Relaxed structures from a DFT study of acetic acid adsorbed on α-cristobalite SiO2(101) with 4.9 F per nm²

They can include metastable forms and reference structures, such as a clean host or a free molecule. Learned potentials proposed many of the starting structures, and made any amorphous part.

A slab (C2F8H12O58Si32), relaxed in r2SCAN+rVV10 with the first 40 atoms held:
112
Lattice="12.8567 0 0 -2.0524 12.6918 0 0 0 29" pbc="T T F"
H 7.08 2.814 5
H 3.353 5.987 5
H -0.375 9.16 5
H 8.755 12.333 5
H 1.73 0.184 5.474
H 10.859 3.357 5.474
H 7.132 6.53 5.474
H 3.405 9.703 5.474
O 5.86 1.102 6.332
O 2.133 4.275 6.332
O 11.262 7.448 6.332
O 7.535 10.621 6.332
Si 6.589 2.542 6.355
Si 2.862 5.715 6.355
Si -0.866 8.888 6.355
Si 8.264 12.061 6.355
Si 2.254 0.294 6.843
O 9.267 0.518 6.773
Si 11.383 3.467 6.843
O 5.539 3.691 6.773
Si 7.656 6.64 6.843
O 1.812 6.864 6.773
Si 3.929 9.813 6.843
O 10.941 10.037 6.773
O 0 2.816 6.898
O 9.129 5.989 6.898
O 5.402 9.162 6.898
O 1.675 12.335 6.898
Si 5.232 0.017 7.345
O 2.383 1.84 7.29
Si 1.505 3.19 7.345
O 11.512 5.013 7.29
Si 10.634 6.363 7.345
O 7.785 8.186 7.29
Si 6.907 9.536 7.345
O 4.058 11.358 7.29
O 7.806 2.577 7.414
O 4.078 5.75 7.414
O 0.351 8.923 7.414
O 9.48 12.096 7.414
Si 9.104 1.719 7.845
Si 5.375 4.892 7.844
Si 1.65 8.064 7.845
Si 10.779 11.238 7.845
O 10.408 2.674 7.866
O 6.681 5.845 7.866
O 2.953 9.019 7.866
O -0.775 12.193 7.866
O 5.264 0.65 8.829
O 1.549 3.825 8.832
O 10.665 6.978 8.839
O 6.928 10.172 8.833
O 8.903 1.127 9.329
O 5.159 4.302 9.329
O 1.453 7.466 9.331
O 10.585 10.637 9.329
Si 4.753 0.339 10.326
O 0.337 2.064 10.317
Si 1.036 3.519 10.329
O 9.469 5.204 10.349
Si 10.152 6.666 10.337
O 5.704 8.393 10.286
Si 6.402 9.852 10.326
O 1.963 11.592 10.309
O 11.045 0.612 10.803
Si 9.55 1.22 10.809
O 3.699 1.474 10.778
O 7.295 3.793 10.785
Si 5.816 4.427 10.801
O -0.029 4.645 10.774
Si 2.089 7.598 10.812
O 9.083 7.79 10.777
Si -1.643 10.761 10.814
O 5.322 10.945 10.804
O 3.563 6.943 10.851
O -0.166 10.11 10.858
Si 12.536 0.962 11.287
O 9.657 2.759 11.294
Si 8.781 4.101 11.305
O 5.953 5.969 11.263
Si 5.068 7.309 11.288
O 2.227 9.146 11.25
Si 1.338 10.484 11.294
O -1.498 12.306 11.261
O 5.99 0.374 11.352
O 2.265 3.571 11.374
O 11.387 6.739 11.374
O 7.64 9.885 11.362
O 8.65 0.329 11.788
Si 3.555 2.709 11.804
O 4.866 3.635 11.831
Si -0.181 5.877 11.806
O 1.132 6.803 11.833
Si 8.931 9.032 11.797
O 10.246 9.959 11.819
Si 5.217 12.209 11.819
F 5.085 7.902 12.745
F 12.525 1.535 12.752
F 8.766 4.725 12.762
F 1.355 11.06 12.759
F 3.338 2.163 13.26
O 7.247 2.2 13.348
F -0.405 5.322 13.255
F 8.715 8.485 13.251
F 4.977 11.676 13.274
H 7.678 4.202 14.35
C 6.793 2.55 14.417
H 5.613 0.818 14.772
O 7.07 3.748 14.956
C 5.89 1.735 15.282
H 5.001 2.313 15.534
H 6.4 1.5 16.218

A slab (C2F8H12O58Si32), relaxed in r2SCAN+rVV10 with the first 40 atoms held:
112
Lattice="12.8567 0 0 -2.0524 12.6918 0 0 0 29" pbc="T T F"
H 7.08 2.814 5
H 3.353 5.987 5
H -0.375 9.16 5
H 8.755 12.333 5
H 1.73 0.184 5.474
H 10.859 3.357 5.474
H 7.132 6.53 5.474
H 3.405 9.703 5.474
O 5.86 1.102 6.332
O 2.133 4.275 6.332
O 11.262 7.448 6.332
O 7.535 10.621 6.332
Si 6.589 2.542 6.355
Si 2.862 5.715 6.355
Si -0.866 8.888 6.355
Si 8.264 12.061 6.355
Si 2.254 0.294 6.843
O 9.267 0.518 6.773
Si 11.383 3.467 6.843
O 5.539 3.691 6.773
Si 7.656 6.64 6.843
O 1.812 6.864 6.773
Si 3.929 9.813 6.843
O 10.941 10.037 6.773
O 0 2.816 6.898
O 9.129 5.989 6.898
O 5.402 9.162 6.898
O 1.675 12.335 6.898
Si 5.232 0.017 7.345
O 2.383 1.84 7.29
Si 1.505 3.19 7.345
O 11.512 5.013 7.29
Si 10.634 6.363 7.345
O 7.785 8.186 7.29
Si 6.907 9.536 7.345
O 4.058 11.358 7.29
O 7.806 2.577 7.414
O 4.078 5.75 7.414
O 0.351 8.923 7.414
O 9.48 12.096 7.414
Si 9.103 1.718 7.844
Si 5.377 4.891 7.845
Si 1.649 8.065 7.845
Si 10.778 11.238 7.845
O 10.409 2.671 7.867
O 6.68 5.846 7.866
O 2.953 9.02 7.866
O -0.774 12.193 7.865
O 5.276 0.652 8.832
O 1.535 3.803 8.84
O 10.655 6.999 8.833
O 6.939 10.169 8.83
O 8.886 1.129 9.329
O 5.18 4.293 9.331
O 1.456 7.464 9.329
O 10.577 10.647 9.329
Si 4.762 0.347 10.329
Si 1.021 3.493 10.338
O 9.429 5.221 10.285
Si 10.127 6.679 10.326
O 5.688 8.421 10.31
Si 6.427 9.858 10.326
O 2.012 11.584 10.318
O 0.338 2.031 10.351
O 11.02 0.619 10.786
Si 9.542 1.254 10.802
O 3.697 1.474 10.773
Si 5.815 4.426 10.813
O -0.048 4.618 10.775
Si 2.083 7.588 10.814
O 9.047 7.773 10.803
O -0.137 10.132 10.802
Si -1.633 10.739 10.809
O 5.373 10.995 10.777
O 7.289 3.77 10.853
O 3.56 6.937 10.859
O 5.953 5.974 11.25
Si 12.506 0.927 11.306
O 9.68 2.796 11.263
Si 8.794 4.136 11.289
Si 5.064 7.311 11.295
O 2.228 9.134 11.261
Si 1.353 10.481 11.287
O -1.527 12.278 11.296
O 5.991 0.4 11.373
O 2.256 3.567 11.375
O 11.364 6.712 11.362
O 7.664 9.893 11.353
O 8.592 0.463 11.832
Si 3.544 2.704 11.806
O 4.857 3.631 11.833
Si -0.2 5.859 11.797
O 1.114 6.787 11.818
Si 8.943 9.036 11.819
O 10.325 9.846 11.787
Si 5.228 12.229 11.803
F 8.812 4.729 12.745
F 12.487 1.551 12.764
F 5.082 7.887 12.76
F 1.342 11.055 12.752
F -0.415 5.311 13.25
F 3.322 2.148 13.255
F 8.703 8.502 13.274
F 5.01 11.683 13.259
O 8.921 11.712 13.342
H 11.345 1.042 14.329
C 8.435 12.067 14.395
H 7.251 10.334 14.732
O 10.725 0.587 14.922
C 7.536 11.241 15.255
H 6.655 11.815 15.538
H 8.067 10.983 16.173

A slab (C2F8H12O58Si32), relaxed in r2SCAN+rVV10 with the first 40 atoms held:
112
Lattice="12.8567 0 0 -2.0524 12.6918 0 0 0 29" pbc="T T F"
H 7.08 2.814 5
H 3.353 5.987 5
H -0.375 9.16 5
H 8.755 12.333 5
H 1.73 0.184 5.474
H 10.859 3.357 5.474
H 7.132 6.53 5.474
H 3.405 9.703 5.474
O 5.86 1.102 6.332
O 2.133 4.275 6.332
O 11.262 7.448 6.332
O 7.535 10.621 6.332
Si 6.589 2.542 6.355
Si 2.862 5.715 6.355
Si -0.866 8.888 6.355
Si 8.264 12.061 6.355
Si 2.254 0.294 6.843
O 9.267 0.518 6.773
Si 11.383 3.467 6.843
O 5.539 3.691 6.773
Si 7.656 6.64 6.843
O 1.812 6.864 6.773
Si 3.929 9.813 6.843
O 10.941 10.037 6.773
O 0 2.816 6.898
O 9.129 5.989 6.898
O 5.402 9.162 6.898
O 1.675 12.335 6.898
Si 5.232 0.017 7.345
O 2.383 1.84 7.29
Si 1.505 3.19 7.345
O 11.512 5.013 7.29
Si 10.634 6.363 7.345
O 7.785 8.186 7.29
Si 6.907 9.536 7.345
O 4.058 11.358 7.29
O 7.806 2.577 7.414
O 4.078 5.75 7.414
O 0.351 8.923 7.414
O 9.48 12.096 7.414
Si 9.104 1.718 7.845
Si 5.375 4.892 7.844
Si 1.648 8.064 7.846
Si 10.779 11.237 7.845
O 10.407 2.674 7.866
O 6.681 5.845 7.867
O 2.953 9.019 7.865
O -0.775 12.193 7.866
O 5.26 0.653 8.833
O 1.531 3.825 8.829
O 10.675 6.997 8.832
O 6.94 10.157 8.837
O 8.908 1.12 9.329
O 5.169 4.297 9.33
O 1.441 7.474 9.331
O 10.582 10.639 9.331
Si 4.728 0.345 10.325
O 0.284 2.091 10.329
Si 1.017 3.532 10.329
O 9.445 5.25 10.316
Si 10.155 6.701 10.329
O 5.719 8.395 10.332
Si 6.416 9.851 10.332
O 1.957 11.591 10.296
Si 9.537 1.25 10.813
O 3.664 1.464 10.784
O 7.307 3.787 10.809
Si 5.822 4.413 10.802
O -0.029 4.672 10.777
O 3.56 6.965 10.811
Si 2.083 7.609 10.811
O 9.091 7.835 10.761
Si -1.644 10.778 10.814
O 5.352 10.983 10.765
O 11.013 0.6 10.857
O -0.171 10.121 10.861
O 2.231 9.159 11.245
O -1.503 12.328 11.243
Si 12.515 0.973 11.302
O 9.68 2.798 11.253
O 2.264 3.573 11.347
Si 8.802 4.143 11.287
O 5.927 5.95 11.284
Si 5.049 7.298 11.307
Si 1.336 10.489 11.292
O 5.959 0.379 11.369
O 11.373 6.749 11.381
O 7.644 9.917 11.376
O 8.566 0.455 11.821
Si 3.537 2.713 11.804
O 4.917 3.547 11.817
Si -0.184 5.899 11.817
O 1.109 6.845 11.832
Si 8.937 9.058 11.803
O 10.247 9.99 11.832
Si 5.202 12.216 11.796
F 12.525 1.531 12.772
F 8.783 4.708 12.755
F 5.063 7.892 12.765
F 1.358 11.074 12.752
F 8.718 8.495 13.248
F 4.988 11.664 13.247
F 3.332 2.183 13.267
F -0.412 5.342 13.262
O 3.381 5.435 13.466
H 5.122 4.058 13.975
C 4.088 5.548 14.444
O 5.105 4.705 14.698
H 3.139 7.268 15.246
C 3.963 6.606 15.49
H 4.894 7.17 15.549
H 3.802 6.141 16.463

A slab (C2F8H12O58Si32), relaxed in r2SCAN+rVV10 with the first 40 atoms held:
112
Lattice="12.8567 0 0 -2.0524 12.6918 0 0 0 29" pbc="T T F"
H 7.08 2.814 5
H 3.353 5.987 5
H -0.375 9.16 5
H 8.755 12.333 5
H 1.73 0.184 5.474
H 10.859 3.357 5.474
H 7.132 6.53 5.474
H 3.405 9.703 5.474
O 5.86 1.102 6.332
O 2.133 4.275 6.332
O 11.262 7.448 6.332
O 7.535 10.621 6.332
Si 6.589 2.542 6.355
Si 2.862 5.715 6.355
Si -0.866 8.888 6.355
Si 8.264 12.061 6.355
Si 2.254 0.294 6.843
O 9.267 0.518 6.773
Si 11.383 3.467 6.843
O 5.539 3.691 6.773
Si 7.656 6.64 6.843
O 1.812 6.864 6.773
Si 3.929 9.813 6.843
O 10.941 10.037 6.773
O 0 2.816 6.898
O 9.129 5.989 6.898
O 5.402 9.162 6.898
O 1.675 12.335 6.898
Si 5.232 0.017 7.345
O 2.383 1.84 7.29
Si 1.505 3.19 7.345
O 11.512 5.013 7.29
Si 10.634 6.363 7.345
O 7.785 8.186 7.29
Si 6.907 9.536 7.345
O 4.058 11.358 7.29
O 7.806 2.577 7.414
O 4.078 5.75 7.414
O 0.351 8.923 7.414
O 9.48 12.096 7.414
Si 9.104 1.718 7.845
Si 5.376 4.892 7.845
Si 1.648 8.064 7.844
Si 10.779 11.237 7.845
O 10.407 2.674 7.866
O 6.681 5.847 7.865
O 2.954 9.017 7.866
O -0.775 12.192 7.866
O 5.253 0.653 8.833
O 1.537 3.823 8.83
O 10.677 6.998 8.832
O 6.938 10.15 8.84
O 8.911 1.118 9.329
O 5.175 4.301 9.329
O 1.431 7.475 9.329
O 10.582 10.639 9.331
Si 4.725 0.334 10.326
O 0.285 2.075 10.31
Si 1.025 3.513 10.326
O 9.466 5.238 10.318
Si 10.164 6.693 10.329
O 5.739 8.377 10.349
Si 6.423 9.839 10.337
O 1.974 11.568 10.286
Si 9.538 1.242 10.814
O 3.645 1.428 10.803
O 7.317 3.786 10.803
Si 5.822 4.394 10.809
O -0.029 4.65 10.776
O 3.566 6.966 10.786
Si 2.088 7.601 10.802
O 9.099 7.82 10.773
Si -1.639 10.772 10.813
O 5.354 10.964 10.775
O 11.015 0.592 10.86
O -0.166 10.116 10.853
O -1.501 12.32 11.249
Si 12.519 0.966 11.295
O 9.683 2.788 11.261
Si 8.808 4.136 11.287
O 5.928 5.933 11.295
Si 5.052 7.274 11.305
O 2.226 9.143 11.263
Si 1.339 10.482 11.289
O 5.962 0.366 11.363
O 2.261 3.548 11.353
O 11.393 6.747 11.373
O 7.658 9.913 11.375
O 8.568 0.441 11.819
Si 3.541 2.691 11.819
O 4.923 3.501 11.788
Si -0.174 5.884 11.803
O 1.138 6.81 11.832
Si 8.946 9.051 11.806
O 10.259 9.978 11.833
Si 5.202 12.206 11.796
F 1.357 11.075 12.746
F 12.537 1.541 12.76
F 8.798 4.708 12.752
F 5.035 7.899 12.763
F 4.987 11.657 13.25
F 3.3 2.157 13.274
F -0.392 5.336 13.258
O 3.52 5.366 13.344
F 8.724 8.495 13.255
H 3.909 7.382 14.337
C 3.038 5.721 14.399
H 1.864 3.983 14.745
O 3.289 6.929 14.931
C 2.13 4.903 15.255
H 1.236 5.473 15.503
H 2.639 4.672 16.192

A slab (F8H8O56Si32), relaxed in r2SCAN+rVV10 with the first 40 atoms held:
104
Lattice="12.8567 0 0 -2.0524 12.6918 0 0 0 25" pbc="T T F"
H 7.08 2.814 5
H 3.353 5.987 5
H -0.375 9.16 5
H 8.755 12.333 5
H 1.73 0.184 5.474
H 10.859 3.357 5.474
H 7.132 6.53 5.474
H 3.405 9.703 5.474
O 5.86 1.102 6.332
O 2.133 4.275 6.332
O 11.262 7.448 6.332
O 7.535 10.621 6.332
Si 6.589 2.542 6.355
Si 2.862 5.715 6.355
Si -0.866 8.888 6.355
Si 8.264 12.061 6.355
Si 2.254 0.294 6.843
O 9.267 0.518 6.773
Si 11.383 3.467 6.843
O 5.539 3.691 6.773
Si 7.656 6.64 6.843
O 1.812 6.864 6.773
Si 3.929 9.813 6.843
O 10.941 10.037 6.773
O 0 2.816 6.898
O 9.129 5.989 6.898
O 5.402 9.162 6.898
O 1.675 12.335 6.898
Si 5.232 0.017 7.345
O 2.383 1.84 7.29
Si 1.505 3.19 7.345
O 11.512 5.013 7.29
Si 10.634 6.363 7.345
O 7.785 8.186 7.29
Si 6.907 9.536 7.345
O 4.058 11.358 7.29
O 7.806 2.577 7.414
O 4.078 5.75 7.414
O 0.351 8.923 7.414
O 9.48 12.096 7.414
Si 9.104 1.718 7.845
Si 5.376 4.892 7.845
Si 1.649 8.064 7.845
Si 10.778 11.238 7.844
O 10.407 2.674 7.866
O 6.68 5.847 7.865
O 2.953 9.019 7.865
O -0.774 12.192 7.865
O 5.263 0.648 8.832
O 1.537 3.823 8.832
O 10.666 6.991 8.833
O 6.936 10.167 8.832
O 8.902 1.124 9.33
O 5.174 4.3 9.331
O 1.446 7.471 9.33
O 10.577 10.641 9.329
Si 4.707 0.373 10.321
O 0.231 2.115 10.309
Si 0.978 3.547 10.319
O 9.364 5.287 10.322
Si 10.111 6.72 10.323
O 5.638 8.458 10.316
Si 6.381 9.892 10.322
O 1.912 11.63 10.313
O 3.662 1.531 10.73
O -0.065 4.706 10.729
O 9.068 7.881 10.727
O 5.338 11.051 10.733
Si 9.51 1.281 10.82
Si 5.782 4.454 10.822
Si 2.057 7.625 10.82
Si -1.669 10.799 10.818
O 10.981 0.621 10.891
O 7.252 3.793 10.891
O 3.527 6.965 10.887
O -0.199 10.138 10.886
O 9.655 2.835 11.232
O 5.928 6.008 11.238
O 2.202 9.179 11.235
O -1.523 12.356 11.224
Si 12.491 0.996 11.302
Si 8.76 4.168 11.31
Si 5.034 7.342 11.307
Si 1.309 10.514 11.304
O 5.918 0.41 11.385
O 2.19 3.581 11.384
O 11.324 6.759 11.385
O 7.596 9.93 11.382
O 8.523 0.512 11.833
Si 3.497 2.735 11.794
O 4.796 3.682 11.832
Si -0.228 5.909 11.795
O 1.073 6.853 11.834
Si 8.903 9.084 11.793
O 10.203 10.029 11.831
Si 5.173 12.256 11.796
F 12.536 1.564 12.767
F 8.799 4.729 12.777
F 5.069 7.91 12.772
F 1.346 11.083 12.769
F 3.29 2.146 13.231
F -0.435 5.317 13.23
F 8.696 8.49 13.227
F 4.967 11.668 13.233
